Relaxed structures from a DFT study of perovskite SrTiO3 with 1 Al for Ti and 1 F for O in 8 formula units; lowest arrangement found, stress-free

They can include metastable forms, forms that only their symmetry keeps from distorting, and reference structures, such as a clean host or a free molecule. Many lattices were held, and may come from another functional. Learned potentials proposed many of the starting structures, and made any amorphous part.

A crystal, started in the perovskite structure (1 Al, 1 F, 23 O, 8 Sr and 7 Ti atoms), relaxed in PBEsol with the lattice free:
40
Lattice="7.7295 0.0006 0.0025 0.0006 7.8054 0.0059 0.0025 0.0058 7.7556" pbc="T T T"
O 7.694 1.787 1.803
O 2.054 0.006 1.91
Ti 1.902 2.009 1.889
Ti 5.774 2.017 1.885
O 1.744 3.89 1.874
O 5.917 3.904 1.928
O 3.836 5.696 1.867
Ti 1.908 5.927 1.893
Ti 5.763 5.922 1.89
O 7.692 6.007 1.928
O 5.609 7.805 1.869
O 3.826 2.11 2.002
Sr 3.838 0.022 3.818
Sr 7.692 0.021 3.816
O 5.861 1.915 3.839
Sr 3.849 4 3.82
Sr 7.693 3.999 3.833
O 5.733 5.884 3.832
O 1.793 1.931 3.859
O 1.931 5.862 3.857
O 3.807 1.796 5.68
O 5.651 3.896 5.742
O 7.723 5.769 5.746
O 5.88 0.01 5.81
Ti 5.766 2.009 5.762
Ti 1.916 2.138 5.769
O 2.026 3.94 5.789
Al 1.908 5.809 5.772
Ti 5.767 5.928 5.771
O 3.809 5.995 5.803
F 1.773 7.742 5.756
O 7.719 2.039 5.882
Sr 3.84 0.024 7.692
Sr 7.699 0.019 7.707
O 1.997 1.899 7.69
O 5.659 1.99 7.715
Sr 3.851 3.99 7.724
Sr 7.69 3.999 7.716
O 5.796 5.821 7.719
O 1.872 5.902 7.688

A crystal, started in the perovskite structure (1 Al, 1 F, 23 O, 8 Sr and 7 Ti atoms), relaxed in r2SCAN+rVV10 with the lattice free:
40
Lattice="7.7481 -0.0009 0.0003 -0.0009 7.8174 0.0013 0.0004 0.0013 7.7481" pbc="T T T"
O 7.716 1.94 1.752
O 3.844 5.845 1.843
O 1.923 0.01 1.9
O 5.758 0.004 1.87
Ti 1.905 1.998 1.888
Ti 5.78 2.006 1.888
O 1.884 3.902 1.877
O 5.797 3.915 1.909
Ti 1.905 5.921 1.889
Ti 5.778 5.917 1.888
O 7.71 5.884 1.936
O 3.837 1.98 2.027
Sr 3.842 0.006 3.819
Sr 7.712 0.004 3.825
O 5.914 1.94 3.829
Sr 3.851 3.992 3.816
Sr 7.706 3.991 3.817
O 5.731 5.884 3.823
O 1.766 1.931 3.85
O 1.948 5.881 3.855
O 3.816 1.907 5.628
O 5.766 3.902 5.744
O 7.743 5.88 5.719
O 5.79 0.01 5.783
Ti 5.779 1.998 5.761
Ti 1.906 2.139 5.764
O 1.917 3.946 5.775
Al 1.904 5.814 5.763
O 3.812 5.904 5.808
Ti 5.778 5.921 5.763
F 1.89 7.75 5.751
O 7.738 1.932 5.9
Sr 3.847 0.006 7.695
Sr 7.719 0.004 7.703
O 2.038 1.909 7.676
O 5.639 1.981 7.699
Sr 3.852 3.991 7.711
Sr 7.705 3.99 7.711
O 5.824 5.846 7.705
O 1.859 5.904 7.672

A crystal, started in the perovskite structure (1 Al, 1 F, 23 O, 8 Sr and 7 Ti atoms), relaxed in LDA with the lattice free:
40
Lattice="7.6577 0.0002 0.0026 0.0001 7.7151 0.0096 0.0026 0.0095 7.693" pbc="T T T"
O 7.625 1.758 1.767
O 2.06 0.017 1.887
O 5.535 0.014 1.855
Ti 1.882 1.965 1.878
Ti 5.715 1.974 1.875
O 1.707 3.859 1.867
O 5.887 3.873 1.906
O 3.8 5.619 1.851
Ti 1.886 5.838 1.881
Ti 5.71 5.833 1.88
O 7.621 5.974 1.918
O 3.793 2.123 2.001
Sr 3.8 0.009 3.785
Sr 7.618 0.011 3.79
O 1.76 1.905 3.826
O 5.829 1.916 3.807
Sr 3.812 3.946 3.799
Sr 7.62 3.939 3.81
O 1.916 5.811 3.83
O 5.676 5.821 3.803
O 3.774 1.764 5.614
Ti 5.71 1.968 5.722
Ti 1.898 2.108 5.726
O 2.023 3.901 5.736
O 5.584 3.865 5.703
Al 1.889 5.75 5.728
O 7.653 5.7 5.698
Ti 5.711 5.841 5.728
F 1.74 7.665 5.72
O 5.841 0.022 5.754
O 3.771 5.95 5.761
O 7.648 2.035 5.852
Sr 3.804 0.014 7.63
O 2 1.891 7.628
O 1.85 5.84 7.626
O 5.589 1.977 7.651
Sr 3.811 3.934 7.667
Sr 7.618 3.941 7.657
O 5.747 5.776 7.658
Sr 7.627 7.723 7.65
